Relaxed structures: Cu(001) on Y2O3(110) (bixbyite structure)

The metal film is strained to fit the substrate, and the learned potential PET-MAD placed it. DFT then relaxed the substrate's upper half and the film's two nearest planes, with the rest of the film rigid.

The substrate's slab alone (48 O and 32 Y atoms), relaxed in r2SCAN+rVV10:
80
Lattice="-3.0551 8.641 0 -9.1652 0 0 0 0 31.9483" pbc="T T F"
O -3.92 4.39 5.5
O -6.877 6.312 5.565
O -9.703 2.735 5.732
Y -7.374 8.434 5.7
O -5.504 1.663 5.784
Y -7.662 2.129 5.909
Y -4.6 6.423 5.876
Y -1.822 4.477 6.059
O -2.401 6.682 6.081
O -5.33 8.623 6.123
Y -4.784 3.307 7.224
O -8.303 0.817 7.447
Y -1.335 1.385 7.526
O -7.094 3.423 7.501
O -8.297 7.821 7.515
Y -7.466 5.655 7.609
O -2.595 3.245 7.749
O -9.658 5.267 7.749
O -5.146 5.54 7.792
Y -10.524 7.386 7.859
O -2.322 0.101 9.156
O -5.114 2.201 9.238
Y -7.428 2.013 9.287
O -2.597 6.333 9.424
Y -4.58 0.002 9.524
O -9.64 2.306 9.548
Y -1.542 4.313 9.504
O -7.107 6.431 9.734
Y -4.792 6.62 9.735
O -9.907 8.563 9.817
Y -1.72 1.218 11.097
O -7.105 3.055 11.22
O -9.642 5.394 11.198
O -2.582 3.374 11.29
Y -4.781 2.96 11.364
O -5.115 5.175 11.445
Y -10.891 7.281 11.364
O -3.914 0.801 11.519
O -3.914 7.835 11.528
Y -7.44 5.261 11.607
O -6.969 0.005 12.915
O -0.727 1.928 12.999
Y -10.495 4.181 12.992
Y -4.579 6.478 13.232
O -6.837 6.801 13.151
Y -7.639 2.16 13.259
O -2.325 6.163 13.315
Y -4.775 0.134 13.5
O -5.383 2.386 13.469
O -8.311 4.314 13.556
O -2.221 3.514 14.943
O -5.26 5.106 14.928
Y -10.882 7.713 14.859
O -4.059 7.788 15.019
Y -1.328 1.354 15.082
Y -7.455 5.687 15.098
O -3.526 0.939 15.195
O -8.153 1.282 15.294
Y -4.383 3.077 15.313
O -8.685 7.569 15.273
O -8.488 4.413 16.672
Y -4.425 6.326 16.72
O -11.26 6.484 16.679
O -5.619 2.007 16.926
Y -1.558 4.298 17.004
O -6.601 6.588 17.041
Y -7.604 8.6 17.081
O -1.011 2.081 17.196
Y -7.832 2.284 17.328
O -3.815 4.218 17.33
Y -7.971 5.505 18.52
O -4.061 7.398 18.615
O -8.79 7.585 18.555
O -3.488 1.202 18.741
Y -4.816 2.936 18.69
Y -10.899 7.243 18.701
O -8.295 0.809 18.864
Y -1.322 0.805 18.897
O -6.807 3.684 18.932
O -10.125 5.14 18.953

The strained film alone (48 Cu atoms), relaxed in r2SCAN+rVV10:
48
Lattice="-3.0551 8.641 0 -9.1652 0 0 0 0 31.9483" pbc="T T F"
Cu -5.903 0.015 21.295
Cu -2.339 0.735 21.295
Cu -7.94 1.455 21.295
Cu -4.375 2.175 21.295
Cu -9.976 2.895 21.295
Cu -6.412 3.615 21.295
Cu -2.848 4.335 21.295
Cu -8.449 5.055 21.295
Cu -4.884 5.775 21.295
Cu -10.485 6.495 21.295
Cu -6.921 7.215 21.295
Cu -3.357 7.936 21.295
Cu -4.121 0.375 22.984
Cu -0.557 1.096 22.984
Cu -6.158 1.816 22.984
Cu -2.593 2.536 22.984
Cu -8.194 3.256 22.984
Cu -4.63 3.976 22.984
Cu -10.231 4.696 22.984
Cu -6.667 5.416 22.984
Cu -3.102 6.136 22.984
Cu -8.703 6.856 22.984
Cu -5.139 7.576 22.984
Cu -10.74 8.296 22.984
Cu -5.903 0.017 24.758
Cu -2.339 0.737 24.758
Cu -7.94 1.457 24.758
Cu -4.375 2.177 24.758
Cu -9.976 2.897 24.758
Cu -6.412 3.617 24.758
Cu -2.848 4.337 24.758
Cu -8.449 5.057 24.758
Cu -4.885 5.778 24.758
Cu -10.486 6.498 24.758
Cu -6.921 7.218 24.758
Cu -3.357 7.938 24.758
Cu -4.121 0.377 26.538
Cu -0.557 1.097 26.538
Cu -6.158 1.817 26.538
Cu -2.593 2.537 26.538
Cu -8.194 3.257 26.538
Cu -4.63 3.977 26.538
Cu -10.231 4.697 26.538
Cu -6.667 5.418 26.538
Cu -3.102 6.138 26.538
Cu -8.703 6.858 26.538
Cu -5.139 7.578 26.538
Cu -10.74 8.298 26.538
